Relaxed surfaces of Zr2N (P42/mnm)

Miller indices refer to the conventional cell with roughly a = 5.4 Å, c = 3.3 Å. A slab's termination, or an adsorbate's site, needn't be the most stable one. Unless it was free, the lattice is the bulk crystal's, which may come from another functional.

A (110) slab (6 N and 12 Zr atoms), relaxed in RPBE:
18
Lattice="3.323 0 0 0 7.7122 0 0 0 25.852" pbc="T T F"
Zr 0 0 7.665
N 0 3.856 9.021
N 1.662 0 9.092
Zr 1.662 2.318 9.062
Zr 1.662 5.395 9.062
Zr 0 0 10.644
Zr 0 3.856 11.37
N 0 0 12.926
Zr 1.662 1.573 12.926
N 1.662 3.856 12.926
Zr 1.662 6.139 12.926
Zr 0 3.856 14.483
Zr 0 0 15.208
N 1.662 0 16.76
Zr 1.662 2.318 16.79
N 0 3.856 16.831
Zr 1.662 5.395 16.79
Zr 0 0 18.187

A (110) slab with H added as an adsorbate (1 H, 12 N and 24 Zr atoms), relaxed in RPBE with the first 22 atoms held:
37
Lattice="6.646 0 0 0 7.7122 0 0 0 25.852" pbc="T T F"
Zr 0 0 6.415
Zr 3.323 0 6.415
N 1.662 0 7.842
N 4.985 0 7.842
Zr 1.662 2.318 7.812
Zr 4.985 2.318 7.812
N 0 3.856 7.771
N 3.323 3.856 7.771
Zr 1.662 5.395 7.812
Zr 4.985 5.395 7.812
Zr 0 0 9.394
Zr 3.323 0 9.394
Zr 0 3.856 10.12
Zr 3.323 3.856 10.12
N 0 0 11.676
N 3.323 0 11.676
Zr 1.662 1.573 11.676
Zr 4.985 1.573 11.676
N 1.662 3.856 11.676
N 4.985 3.856 11.676
Zr 1.662 6.139 11.676
Zr 4.985 6.139 11.676
Zr 0.004 3.856 13.23
Zr 3.319 3.856 13.23
Zr 3.329 7.711 13.96
Zr 6.64 7.711 13.96
N 1.662 -0.001 15.511
Zr 1.662 2.323 15.496
Zr 4.985 2.306 15.538
Zr 1.662 5.386 15.497
Zr 4.985 5.403 15.539
N 4.985 7.711 15.508
N 3.326 3.855 15.572
N 6.643 3.855 15.572
Zr 0.052 7.711 16.969
Zr 3.271 7.711 16.969
H 1.662 7.708 18.29

A (110) slab with OH added as an adsorbate (1 H, 12 N, 1 O and 24 Zr atoms), relaxed in RPBE with the first 22 atoms held:
38
Lattice="6.646 0 0 0 7.7122 0 0 0 25.852" pbc="T T F"
Zr 0 0 6.415
Zr 3.323 0 6.415
N 1.662 0 7.842
N 4.985 0 7.842
Zr 1.662 2.318 7.812
Zr 4.985 2.318 7.812
N 0 3.856 7.771
N 3.323 3.856 7.771
Zr 1.662 5.395 7.812
Zr 4.985 5.395 7.812
Zr 0 0 9.394
Zr 3.323 0 9.394
Zr 0 3.856 10.12
Zr 3.323 3.856 10.12
N 0 0 11.676
N 3.323 0 11.676
Zr 1.662 1.573 11.676
Zr 4.985 1.573 11.676
N 1.662 3.856 11.676
N 4.985 3.856 11.676
Zr 1.662 6.139 11.676
Zr 4.985 6.139 11.676
Zr 0.007 3.855 13.227
Zr 3.316 3.855 13.227
Zr 3.336 0.004 13.964
Zr 6.634 0.004 13.964
N 1.662 0.006 15.539
N 4.985 0.008 15.516
Zr 1.662 2.335 15.471
Zr 4.985 2.318 15.545
Zr 1.662 5.389 15.451
Zr 4.985 5.409 15.542
N 3.333 3.863 15.563
N 6.637 3.862 15.563
Zr 0.044 0.008 16.988
Zr 3.28 0.008 16.988
O 1.662 7.623 18.511
H 1.663 7.122 19.339

A (210) slab (16 N and 32 Zr atoms), relaxed in RPBE with the first 22 atoms held:
48
Lattice="6.646 0 0 0 12.1941 0 0 0 24.7553" pbc="T T F"
Zr 1.662 8.266 10.662
Zr 4.985 8.266 10.662
Zr 0 1.716 10.888
Zr 3.323 1.716 10.888
N 0 9.755 11.158
N 3.323 9.755 11.158
Zr 0 5.601 11.428
Zr 3.323 5.601 11.428
Zr 1.662 11.245 11.655
Zr 4.985 11.245 11.655
N 1.662 1.219 12.378
N 4.985 1.219 12.378
Zr 1.662 3.388 13.101
Zr 4.985 3.388 13.101
Zr 0 9.032 13.327
Zr 3.323 9.032 13.327
N 0 4.878 13.597
N 3.323 4.878 13.597
Zr 0 0.723 13.867
Zr 3.323 0.723 13.867
Zr 1.662 6.367 14.094
Zr 4.985 6.367 14.094
N 1.662 11.053 7.955
Zr 1.662 0.87 8.354
Zr 4.985 0.901 8.43
N 3.35 2.327 8.6
N 6.619 2.327 8.6
Zr 0.003 6.624 8.568
Zr 3.32 6.624 8.568
Zr 0.039 10.203 8.914
Zr 3.284 10.203 8.914
Zr 1.662 3.863 9.169
Zr 4.985 3.876 9.16
N 1.662 6.081 9.902
N 4.985 6.09 9.898
N 1.662 8.543 14.857
N 4.985 8.552 14.853
Zr 1.662 10.757 15.595
Zr 4.985 10.77 15.586
Zr 3.362 4.43 15.841
Zr 6.607 4.43 15.841
N 0.027 0.111 16.155
N 3.296 0.111 16.155
Zr 3.326 8.009 16.188
Zr 6.643 8.009 16.188
Zr 1.662 1.538 16.325
Zr 4.985 1.569 16.401
N 4.985 3.579 16.801

A (210) slab (16 N and 32 Zr atoms), relaxed in RPBE with the first 25 atoms held:
48
Lattice="6.646 0 0 0 12.1941 0 0 0 24.7553" pbc="T T F"
N 1.662 11.053 6.705
Zr 1.662 0.87 7.104
Zr 4.985 0.901 7.18
Zr 0.003 6.624 7.318
Zr 3.32 6.624 7.318
N 3.35 2.327 7.35
N 6.619 2.327 7.35
Zr 0.039 10.203 7.664
Zr 3.284 10.203 7.664
Zr 1.662 3.863 7.919
Zr 4.985 3.876 7.91
N 4.985 6.09 8.648
N 1.662 6.081 8.652
Zr 1.662 8.266 9.412
Zr 4.985 8.266 9.412
Zr 0 1.716 9.638
Zr 3.323 1.716 9.638
N 0 9.755 9.908
N 3.323 9.755 9.908
Zr 0 5.601 10.178
Zr 3.323 5.601 10.178
Zr 1.662 11.245 10.405
Zr 4.985 11.245 10.405
N 1.662 1.219 11.128
N 4.985 1.219 11.128
Zr 4.985 3.379 11.94
Zr 1.662 3.372 11.995
Zr 0.001 9.157 12.127
Zr 3.322 9.157 12.127
N 0.006 4.893 12.36
N 3.317 4.893 12.36
Zr 3.325 0.633 12.586
Zr 6.644 0.633 12.586
Zr 1.662 6.457 12.736
Zr 4.985 6.462 12.747
N 1.662 8.603 13.615
N 4.985 8.61 13.619
Zr 1.662 10.796 14.425
Zr 4.985 10.804 14.407
Zr 3.347 4.593 14.605
Zr 6.622 4.593 14.605
N 0.028 0.193 14.921
N 3.295 0.193 14.921
Zr 0.002 8.02 14.938
Zr 3.321 8.02 14.938
Zr 1.662 1.624 15.011
Zr 4.985 1.644 15.084
N 4.985 3.666 15.455

A (210) slab with H added as an adsorbate (1 H, 16 N and 32 Zr atoms), relaxed in RPBE with the first 25 atoms held:
49
Lattice="6.646 0 0 0 12.1941 0 0 0 24.7553" pbc="T T F"
N 1.662 11.053 6.705
Zr 1.662 0.87 7.104
Zr 4.985 0.901 7.18
Zr 0.003 6.624 7.318
Zr 3.32 6.624 7.318
N 3.35 2.327 7.35
N 6.619 2.327 7.35
Zr 0.039 10.203 7.664
Zr 3.284 10.203 7.664
Zr 1.662 3.863 7.919
Zr 4.985 3.876 7.91
N 4.985 6.09 8.648
N 1.662 6.081 8.652
Zr 1.662 8.266 9.412
Zr 4.985 8.266 9.412
Zr 0 1.716 9.638
Zr 3.323 1.716 9.638
N 0 9.755 9.908
N 3.323 9.755 9.908
Zr 0 5.601 10.178
Zr 3.323 5.601 10.178
Zr 1.662 11.245 10.405
Zr 4.985 11.245 10.405
N 1.662 1.219 11.128
N 4.985 1.219 11.128
Zr 4.985 3.374 11.937
Zr 1.662 3.373 11.982
Zr 3.33 9.15 12.121
Zr 6.639 9.15 12.121
N 0.004 4.888 12.361
N 3.319 4.888 12.361
Zr 0.004 0.632 12.587
Zr 3.319 0.632 12.587
Zr 1.662 6.444 12.748
Zr 4.985 6.453 12.753
N 1.662 8.601 13.566
N 4.985 8.584 13.638
Zr 1.662 10.765 14.431
Zr 4.985 10.804 14.374
Zr 3.348 4.576 14.606
Zr 6.621 4.576 14.606
N 0.021 0.179 14.925
N 3.302 0.179 14.925
Zr 1.662 1.596 15.007
Zr 0.037 8.047 14.956
Zr 3.286 8.047 14.956
Zr 4.985 1.632 15.089
N 4.985 3.657 15.469
H 1.662 8.989 16.049

A (210) slab with H added as an adsorbate (1 H, 16 N and 32 Zr atoms), relaxed in RPBE with the first 25 atoms held:
49
Lattice="6.646 0 0 0 12.1941 0 0 0 24.7553" pbc="T T F"
N 1.662 11.053 6.705
Zr 1.662 0.87 7.104
Zr 4.985 0.901 7.18
Zr 0.003 6.624 7.318
Zr 3.32 6.624 7.318
N 3.35 2.327 7.35
N 6.619 2.327 7.35
Zr 0.039 10.203 7.664
Zr 3.284 10.203 7.664
Zr 1.662 3.863 7.919
Zr 4.985 3.876 7.91
N 4.985 6.09 8.648
N 1.662 6.081 8.652
Zr 1.662 8.266 9.412
Zr 4.985 8.266 9.412
Zr 0 1.716 9.638
Zr 3.323 1.716 9.638
N 0 9.755 9.908
N 3.323 9.755 9.908
Zr 0 5.601 10.178
Zr 3.323 5.601 10.178
Zr 1.662 11.245 10.405
Zr 4.985 11.245 10.405
N 1.662 1.219 11.128
N 4.985 1.219 11.128
Zr 4.982 3.379 11.938
Zr 1.66 3.375 11.986
Zr 0.001 9.168 12.123
Zr 3.322 9.176 12.137
N 0.006 4.891 12.359
N 3.315 4.899 12.358
Zr 3.323 0.647 12.571
Zr 6.645 0.627 12.588
Zr 1.656 6.468 12.726
Zr 4.99 6.47 12.748
N 1.658 8.617 13.626
N 4.988 8.623 13.634
Zr 5 10.8 14.447
Zr 1.647 10.8 14.473
Zr 3.338 4.598 14.602
Zr 6.624 4.568 14.603
N 3.297 0.185 14.895
N 0.031 0.262 14.916
Zr 0.01 7.984 14.937
Zr 3.319 8.016 14.934
Zr 1.666 1.654 14.983
Zr 4.98 1.656 15.077
N 4.97 3.674 15.456
H 6.643 9.924 15.543

A (210) slab with OH added as an adsorbate (1 H, 16 N, 1 O and 32 Zr atoms), relaxed in RPBE with the first 25 atoms held:
50
Lattice="6.646 0 0 0 12.1941 0 0 0 24.7553" pbc="T T F"
N 1.662 11.053 6.705
Zr 1.662 0.87 7.104
Zr 4.985 0.901 7.18
Zr 0.003 6.624 7.318
Zr 3.32 6.624 7.318
N 3.35 2.327 7.35
N 6.619 2.327 7.35
Zr 0.039 10.203 7.664
Zr 3.284 10.203 7.664
Zr 1.662 3.863 7.919
Zr 4.985 3.876 7.91
N 4.985 6.09 8.648
N 1.662 6.081 8.652
Zr 1.662 8.266 9.412
Zr 4.985 8.266 9.412
Zr 0 1.716 9.638
Zr 3.323 1.716 9.638
N 0 9.755 9.908
N 3.323 9.755 9.908
Zr 0 5.601 10.178
Zr 3.323 5.601 10.178
Zr 1.662 11.245 10.405
Zr 4.985 11.245 10.405
N 1.662 1.219 11.128
N 4.985 1.219 11.128
Zr 4.985 3.378 11.911
Zr 1.662 3.372 11.969
Zr 0.006 9.137 12.127
Zr 3.317 9.137 12.126
N 0.009 4.893 12.353
N 3.314 4.892 12.353
Zr 3.326 0.643 12.587
Zr 6.643 0.643 12.587
Zr 4.984 6.446 12.736
Zr 1.661 6.451 12.771
N 1.662 8.581 13.628
N 4.985 8.605 13.633
Zr 4.985 10.84 14.319
Zr 1.662 10.769 14.407
Zr 3.352 4.524 14.582
Zr 6.617 4.524 14.582
N 0.027 0.177 14.911
N 3.296 0.177 14.911
Zr 1.661 1.605 15.004
Zr 3.382 8.018 15.005
Zr 6.587 8.018 15.006
Zr 4.984 1.628 15.098
N 4.984 3.653 15.506
O 4.984 7.867 16.542
H 4.983 8.359 17.378

A (210) slab with OH added as an adsorbate (1 H, 16 N, 1 O and 32 Zr atoms), relaxed in RPBE with the first 25 atoms held:
50
Lattice="6.646 0 0 0 12.1941 0 0 0 24.7553" pbc="T T F"
N 1.662 11.053 6.705
Zr 1.662 0.87 7.104
Zr 4.985 0.901 7.18
Zr 0.003 6.624 7.318
Zr 3.32 6.624 7.318
N 3.35 2.327 7.35
N 6.619 2.327 7.35
Zr 0.039 10.203 7.664
Zr 3.284 10.203 7.664
Zr 1.662 3.863 7.919
Zr 4.985 3.876 7.91
N 4.985 6.09 8.648
N 1.662 6.081 8.652
Zr 1.662 8.266 9.412
Zr 4.985 8.266 9.412
Zr 0 1.716 9.638
Zr 3.323 1.716 9.638
N 0 9.755 9.908
N 3.323 9.755 9.908
Zr 0 5.601 10.178
Zr 3.323 5.601 10.178
Zr 1.662 11.245 10.405
Zr 4.985 11.245 10.405
N 1.662 1.219 11.128
N 4.985 1.219 11.128
Zr 4.984 3.375 11.915
Zr 1.662 3.371 11.961
Zr 3.331 9.136 12.125
Zr 6.638 9.136 12.125
N 0.007 4.89 12.354
N 3.316 4.89 12.354
Zr 0.004 0.646 12.581
Zr 3.319 0.646 12.582
Zr 1.661 6.438 12.747
Zr 4.984 6.452 12.778
N 1.662 8.601 13.627
N 4.984 8.581 13.635
Zr 1.662 10.831 14.319
Zr 4.985 10.784 14.386
Zr 3.353 4.538 14.579
Zr 6.616 4.538 14.579
N 0.021 0.175 14.906
N 3.302 0.175 14.906
Zr 1.661 1.603 15.012
Zr 0.053 8.03 15.004
Zr 3.27 8.03 15.004
Zr 4.985 1.622 15.09
N 4.984 3.64 15.475
O 1.662 8.064 16.554
H 1.662 8.655 17.321

A (210) slab (10 N and 20 Zr atoms), relaxed in r2SCAN with the first 10 atoms held:
30
Lattice="3.3033 0 0 0 12.1067 0 0 0 26.3884" pbc="T T F"
N 0 9.685 11.132
Zr 0 5.561 11.398
Zr 1.652 11.163 11.624
N 1.652 1.211 12.343
Zr 1.652 3.366 13.061
Zr 0 8.967 13.287
N 0 4.843 13.553
Zr 0 0.718 13.82
Zr 1.652 6.32 14.046
N 1.652 8.475 14.764
N 1.652 10.982 8.073
Zr 1.652 0.896 8.409
N 0 2.326 8.608
Zr 0 6.623 8.593
Zr 0 10.058 8.864
Zr 1.652 3.88 9.128
N 1.652 6.048 9.893
Zr 1.652 8.151 10.779
Zr 0 1.778 10.906
Zr 1.652 10.617 15.597
Zr 0 4.233 15.759
N 0 0.005 15.968
Zr 0 7.908 16.203
Zr 1.652 1.557 16.401
N 1.652 3.708 17.256
Zr 1.652 5.901 18.045
Zr 0 11.746 18.137
N 0 7.503 18.497
Zr 0 3.156 18.556
Zr 1.652 8.931 18.642

A (101) slab (10 N and 20 Zr atoms), relaxed in r2SCAN:
30
Lattice="5.4143 0 0 0 6.3424 0 0 0 27.9526" pbc="T T F"
Zr 3.754 2.883 7.775
Zr 4.367 6.054 7.775
N 0.006 1.622 8.321
N 2.701 4.794 8.321
Zr 1.721 0.398 9.116
Zr 0.987 3.569 9.116
Zr 4.365 1.52 10.395
Zr 3.757 4.691 10.395
N 2.687 0.246 11.161
N 0.02 3.418 11.161
Zr 1.657 2.108 11.966
Zr 1.05 5.279 11.966
Zr 3.76 0.138 13.177
Zr 4.361 3.309 13.177
N 2.707 1.99 13.976
N 0 5.161 13.976
Zr 1.053 0.671 14.776
Zr 1.654 3.842 14.776
Zr 3.757 1.872 15.987
Zr 4.364 5.044 15.987
N 5.394 0.562 16.791
N 2.728 3.734 16.791
Zr 1.05 2.46 17.557
Zr 1.657 5.631 17.557
Zr 4.428 0.411 18.837
Zr 3.694 3.582 18.837
N 5.408 2.358 19.631
N 2.713 5.529 19.631
Zr 1.66 1.097 20.178
Zr 1.047 4.268 20.178

A (111) slab (20 N and 40 Zr atoms), relaxed in r2SCAN:
60
Lattice="6.3424 0 0 2.9016 12.2092 0 0 0 27.5051" pbc="T T F"
N 6.328 0.02 8.015
Zr 3.193 2.32 8.644
N 1.458 3.634 8.638
N 6.149 9.743 8.62
Zr 7.854 8.358 8.652
Zr 6.381 1.925 8.787
Zr 4.719 8.02 8.846
Zr 7.456 11.558 8.831
Zr 2.795 5.428 8.905
Zr 4.363 11.11 8.938
Zr 6.06 5.076 9.029
N 4.627 1.273 9.996
N 2.914 7.374 9.999
Zr 6.151 9.682 11.031
Zr 1.537 3.613 11.055
Zr 2.821 0.679 11.248
Zr 4.695 3.201 11.229
N 6.061 5.003 11.247
Zr 2.974 9.314 11.2
N 4.333 11.12 11.192
Zr 7.463 6.777 11.272
Zr 5.992 0.284 11.542
Zr 4.288 6.387 11.482
N 2.91 2.601 12.521
N 7.527 8.704 12.52
Zr 6.137 4.924 13.531
Zr 4.424 11.021 13.522
Zr 2.968 4.518 13.738
Zr 7.588 10.605 13.733
N 6.073 0.204 13.753
Zr 1.116 2.013 13.772
N 4.352 6.309 13.753
Zr 5.737 8.1 13.767
Zr 4.281 1.596 13.983
Zr 2.567 7.694 13.975
N 1.177 3.914 14.985
N 5.795 10.017 14.984
Zr 6.154 0.124 15.963
Zr 4.416 6.23 16.023
Zr 7.584 5.84 16.233
N 4.371 1.497 16.313
Zr 5.731 3.303 16.305
N 2.644 7.615 16.258
Zr 4.009 9.416 16.276
Zr 5.884 11.938 16.257
Zr 2.554 2.935 16.474
Zr 7.167 9.005 16.45
N 5.79 5.244 17.506
N 4.078 11.345 17.509
Zr 2.645 7.542 18.476
Zr 4.342 1.508 18.568
Zr 5.909 7.189 18.6
Zr 1.249 1.06 18.674
Zr 3.986 4.597 18.659
Zr 8.666 10.692 18.718
N 2.555 2.874 18.885
Zr 7.194 4.26 18.853
N 7.247 8.983 18.867
Zr 5.512 10.298 18.861
N 5.817 0.388 19.49

A (211) slab (12 N and 24 Zr atoms), relaxed in r2SCAN:
36
Lattice="6.3424 0 0 2.9016 7.818 0 0 0 25.9231" pbc="T T F"
Zr 2.685 2.189 7.526
N 1.496 0.235 8.025
Zr 6.034 1.414 7.969
N 2.812 4.138 8.216
Zr 6.263 6.954 8.349
Zr 3.11 6.252 8.735
Zr 7.404 3.965 9.44
Zr 4.238 3.524 9.833
N 6.07 2.213 10.005
N 7.583 6.154 9.975
Zr 1.64 0.929 10.26
Zr 4.801 0.477 10.707
Zr 5.679 5.996 11.271
Zr 2.487 5.542 11.816
N 2.915 0.332 12.005
N 4.352 4.259 11.956
Zr 6.205 2.948 12.178
Zr 3.034 2.511 12.626
Zr 1.048 0.161 13.297
Zr 7.121 7.542 13.745
N 1.168 2.339 13.918
N 2.632 6.231 13.967
Zr 4.498 4.948 14.107
Zr 7.648 4.494 14.652
Zr 5.624 2.195 15.216
Zr 2.443 1.743 15.664
N 4.355 0.459 15.918
N 5.744 4.336 15.948
Zr 2.746 6.966 16.09
Zr 5.923 6.524 16.483
Zr 3.874 4.238 17.188
Zr 7.063 3.535 17.574
N 4.173 6.352 17.707
N 2.587 2.436 17.899
Zr 4.391 1.258 17.954
Zr 1.398 0.483 18.398

A (301) slab (14 N and 28 Zr atoms), relaxed in r2SCAN:
42
Lattice="5.4143 0 0 0 11.2925 0 0 0 24.8513" pbc="T T F"
Zr 1.614 4.978 7.644
Zr 1.093 10.625 7.644
Zr 3.885 1.505 7.727
Zr 4.237 7.151 7.727
N 2.736 3.243 7.872
N 5.385 8.889 7.872
N 5.363 0.371 9.111
N 2.758 6.017 9.111
Zr 1.235 2.247 9.193
Zr 1.472 7.894 9.193
Zr 4.122 4.188 9.259
Zr 4 9.834 9.259
N 0.063 3.247 10.832
Zr 1.287 5.157 10.809
N 2.644 8.893 10.832
Zr 1.42 10.803 10.809
Zr 4.193 1.345 10.87
Zr 3.929 6.991 10.87
N 2.707 0.454 12.426
Zr 1.501 2.369 12.387
N 0 6.101 12.426
Zr 1.206 8.015 12.387
Zr 4.208 4.186 12.464
Zr 3.914 9.832 12.464
Zr 3.994 1.398 14.042
N 2.77 3.308 14.02
Zr 1.485 5.21 13.982
Zr 4.127 7.045 14.042
N 5.351 8.954 14.02
Zr 1.222 10.857 13.982
Zr 1.415 2.367 15.593
Zr 1.293 8.013 15.593
N 0.051 0.538 15.74
Zr 3.942 4.308 15.658
N 2.656 6.184 15.74
Zr 4.179 9.954 15.658
N 0.029 3.312 16.98
N 2.678 8.958 16.98
Zr 1.178 5.05 17.124
Zr 1.529 10.696 17.124
Zr 4.321 1.577 17.207
Zr 3.8 7.223 17.207

A (111) slab (10 N and 20 Zr atoms), relaxed in r2SCAN with the first 12 atoms held:
30
Lattice="6.3424 0 0 1.7204 6.1046 0 0 0 26.4879" pbc="T T F"
N 2.902 2.197 11.485
Zr 7.873 5.961 12.502
Zr 2.981 0.304 12.735
Zr 1.101 2.787 12.735
N 6.073 4.598 12.735
Zr 4.273 3.235 12.969
N 1.181 0.894 13.986
Zr 6.152 4.658 15.003
Zr 5.723 1.484 15.236
N 4.352 3.295 15.236
Zr 2.981 5.106 15.236
Zr 2.552 1.932 15.47
N 1.495 1.132 7.604
Zr 3.254 2.463 7.617
Zr 6.439 2.853 7.837
Zr 4.493 5.424 7.837
Zr 7.762 5.877 8.015
N 4.624 3.501 8.982
Zr 1.546 1.17 10.021
Zr 4.713 1.604 10.22
Zr 2.822 4.101 10.22
N 7.778 5.889 10.229
Zr 5.986 4.532 10.452
N 7.503 5.681 16.499
Zr 4.391 3.325 17.546
Zr 3.983 0.191 17.679
Zr 1.264 3.782 17.679
Zr 0.841 0.637 17.841
N 2.575 1.95 17.853
N 5.839 4.421 18.529

A (210) slab (20 N and 40 Zr atoms), relaxed in r2SCAN with the first 22 atoms held:
60
Lattice="6.6066 0 0 0 12.1067 0 0 0 27.1067" pbc="T T F"
Zr 0 5.561 11.398
Zr 3.303 5.561 11.398
Zr 1.652 11.163 11.624
Zr 4.955 11.163 11.624
N 1.652 1.211 12.343
N 4.955 1.211 12.343
Zr 1.652 3.366 13.061
Zr 4.955 3.366 13.061
Zr 0 8.967 13.287
Zr 3.303 8.967 13.287
N 0 4.843 13.553
N 3.303 4.843 13.553
Zr 0 0.718 13.82
Zr 3.303 0.718 13.82
Zr 1.652 6.32 14.046
Zr 4.955 6.32 14.046
N 1.652 8.475 14.764
N 4.955 8.475 14.764
Zr 1.652 10.63 15.482
Zr 4.955 10.63 15.482
Zr 0 4.124 15.708
Zr 3.303 4.124 15.708
N 1.652 10.962 8.051
Zr 1.652 0.862 8.401
Zr 4.955 0.883 8.46
N 3.334 2.291 8.611
N 6.575 2.291 8.611
Zr 3.306 6.608 8.58
Zr 6.603 6.608 8.58
Zr 0.027 10.069 8.925
Zr 3.277 10.069 8.925
Zr 1.652 3.858 9.134
Zr 4.955 3.866 9.127
N 1.652 6.042 9.882
N 4.955 6.055 9.887
Zr 1.652 8.168 10.73
Zr 4.955 8.178 10.745
Zr 0.004 1.772 10.903
Zr 3.3 1.772 10.903
N 3.304 9.705 11.137
N 6.605 9.705 11.137
N 0.001 12.087 15.97
N 3.302 12.087 15.97
Zr 3.307 7.914 16.203
Zr 6.603 7.914 16.203
Zr 1.652 1.507 16.362
Zr 4.955 1.518 16.377
N 1.652 3.63 17.219
N 4.955 3.644 17.224
Zr 1.652 5.819 17.98
Zr 4.955 5.828 17.972
Zr 3.33 11.723 18.181
Zr 6.58 11.723 18.181
Zr 0.003 3.077 18.527
Zr 3.3 3.077 18.527
N 0.031 7.395 18.495
N 3.272 7.395 18.495
Zr 1.652 8.803 18.647
Zr 4.955 8.824 18.706
N 4.955 10.83 19.056

A (110) slab (8 N and 16 Zr atoms), relaxed in r2SCAN:
24
Lattice="3.3033 0 0 0 7.657 0 0 0 29.5995" pbc="T T F"
Zr 0 0 7.667
Zr 1.652 2.3 9.04
N 0 3.828 9.02
Zr 1.652 5.357 9.04
N 1.652 0 9.076
Zr 0 0 10.631
Zr 0 3.828 11.339
N 0 0 12.89
Zr 1.652 1.559 12.891
N 1.652 3.828 12.878
Zr 1.652 6.098 12.891
Zr 0 3.828 14.436
Zr 0 0 15.164
N 1.652 0 16.722
Zr 1.652 2.27 16.709
N 0 3.828 16.71
Zr 1.652 5.387 16.709
Zr 0 0 18.26
Zr 0 3.828 18.969
N 1.652 3.828 20.524
N 0 0 20.579
Zr 1.652 1.529 20.56
Zr 1.652 6.128 20.56
Zr 0 3.828 21.932

A (320) slab (28 N and 56 Zr atoms), relaxed in r2SCAN with the first 30 atoms held:
84
Lattice="6.6066 0 0 0 19.5215 0 0 0 25.5619" pbc="T T F"
Zr 1.652 8.985 10.974
Zr 4.955 8.985 10.974
N 0 10.512 11.279
N 3.303 10.512 11.279
Zr 1.652 12.038 11.585
Zr 4.955 12.038 11.585
Zr 0 2.558 12.005
Zr 3.303 2.558 12.005
N 1.652 14.266 12.03
N 4.955 14.266 12.03
Zr 0 6.452 12.055
Zr 3.303 6.452 12.055
Zr 1.652 16.493 12.476
Zr 4.955 16.493 12.476
N 0 18.02 12.781
N 3.303 18.02 12.781
Zr 1.652 0.025 13.086
Zr 4.955 0.025 13.086
N 1.652 2.252 13.532
N 4.955 2.252 13.532
Zr 0 10.066 13.507
Zr 3.303 10.066 13.507
Zr 0 13.96 13.557
Zr 3.303 13.96 13.557
Zr 1.652 4.48 13.977
Zr 4.955 4.48 13.977
N 0 6.007 14.283
N 3.303 6.007 14.283
Zr 1.652 7.533 14.588
Zr 4.955 7.533 14.588
Zr 3.308 18.99 7.641
Zr 6.602 18.99 7.641
N 4.955 11.376 8.006
Zr 4.955 13.4 8.146
Zr 1.652 13.407 8.231
N 0.033 14.821 8.2
N 3.271 14.821 8.2
Zr 1.652 16.445 8.515
Zr 4.955 16.445 8.528
Zr 3.333 10.626 9.009
Zr 6.577 10.626 9.009
N 1.652 18.705 9.013
N 4.955 18.696 9.024
Zr -0.001 7.126 9.11
Zr 3.304 7.126 9.11
Zr 1.652 1.475 9.474
Zr 4.955 1.472 9.46
N 0 3.002 9.72
N 3.304 3.002 9.72
Zr 1.652 4.497 10.04
Zr 4.955 4.498 10.047
N 1.652 6.767 10.49
N 4.955 6.766 10.488
Zr 3.304 14.62 10.537
Zr 6.606 14.62 10.537
Zr 0.003 18.406 10.541
Zr 3.3 18.406 10.541
Zr 0.001 1.898 15.025
Zr 3.302 1.898 15.025
Zr 3.306 17.634 15.021
Zr 6.604 17.634 15.021
N 1.652 9.753 15.074
N 4.955 9.752 15.072
Zr 1.652 12.02 15.515
Zr 4.955 12.021 15.522
N 0 13.516 15.842
N 3.303 13.516 15.842
Zr 1.652 15.046 16.102
Zr 4.955 15.043 16.088
Zr 0.001 9.392 16.452
Zr 3.303 9.392 16.452
N 1.652 17.343 16.537
N 4.955 17.335 16.549
Zr 0.03 5.892 16.553
Zr 3.274 5.892 16.553
Zr 1.652 0.073 17.034
Zr 4.955 0.073 17.047
Zr 4.955 3.111 17.33
N 3.336 1.698 17.362
N 6.574 1.698 17.362
Zr 1.652 3.118 17.416
N 1.652 5.142 17.555
Zr 0.004 17.05 17.921
Zr 3.299 17.05 17.921

A (201) slab (10 N and 20 Zr atoms), relaxed in r2SCAN:
30
Lattice="5.4143 0 0 0 8.5417 0 0 0 24.813" pbc="T T F"
Zr 3.902 6.394 7.627
N 2.641 8.064 7.879
Zr 1.618 1.354 7.98
Zr 4.277 3.313 8.609
N 5.341 5.185 8.703
Zr 1.154 7.01 9.086
Zr 3.996 0.212 9.515
N 2.712 2.123 9.676
Zr 1.541 4.078 9.947
Zr 4.202 5.75 10.628
N 0.023 7.678 10.879
Zr 1.192 1.079 11.074
Zr 3.838 2.743 11.633
N 2.666 4.664 11.9
Zr 1.506 6.583 12.162
Zr 4.213 8.308 12.651
N 5.373 1.685 12.913
Zr 1.13 3.606 13.18
Zr 3.9 5.271 13.739
N 2.73 7.213 13.933
Zr 1.495 0.6 14.185
Zr 4.248 2.272 14.866
N 0.004 4.227 15.137
Zr 1.289 6.137 15.298
Zr 3.862 7.88 15.727
N 2.634 1.164 16.11
Zr 1.57 3.036 16.204
Zr 4.325 4.995 16.833
N 5.349 6.827 16.934
Zr 1.195 8.497 17.186

A (102) slab (14 N and 28 Zr atoms), relaxed in r2SCAN:
42
Lattice="5.4143 0 0 0 11.3212 0 0 0 26.2058" pbc="T T F"
Zr 3.817 7.496 7.721
N 0.064 6.332 8.077
Zr 1.475 4.842 8.473
Zr 4.356 10.54 8.499
N 2.74 9.159 8.744
Zr 3.908 2.401 9.221
Zr 1.069 7.798 9.299
N 0.001 0.846 9.535
Zr 4.306 5.532 9.905
Zr 1.695 10.791 9.997
N 2.663 3.986 10.2
Zr 1.039 2.512 10.746
Zr 3.806 8.594 10.736
N 0.013 7.102 11.165
Zr 4.317 0.346 11.468
Zr 1.623 5.582 11.562
N 2.674 10.189 11.924
Zr 3.776 3.406 12.218
Zr 1.07 8.678 12.396
N 5.412 1.934 12.703
Zr 4.321 6.474 13.039
Zr 1.614 0.453 13.167
N 2.705 4.992 13.503
Zr 3.777 9.57 13.81
Zr 1.069 3.521 13.988
N 5.381 8.059 14.282
Zr 4.33 1.344 14.644
Zr 1.61 6.581 14.738
N 2.72 11.146 15.041
Zr 3.746 4.414 15.46
Zr 1.099 9.654 15.47
N 5.371 2.94 16.006
Zr 4.402 7.457 16.209
Zr 1.598 1.395 16.301
N 2.708 6.081 16.67
Zr 3.776 10.449 16.907
Zr 1.201 4.526 16.985
N 0.033 9.089 17.462
Zr 4.182 2.085 17.733
Zr 1.649 7.708 17.707
N 2.771 0.594 18.129
Zr 1.11 10.752 18.485
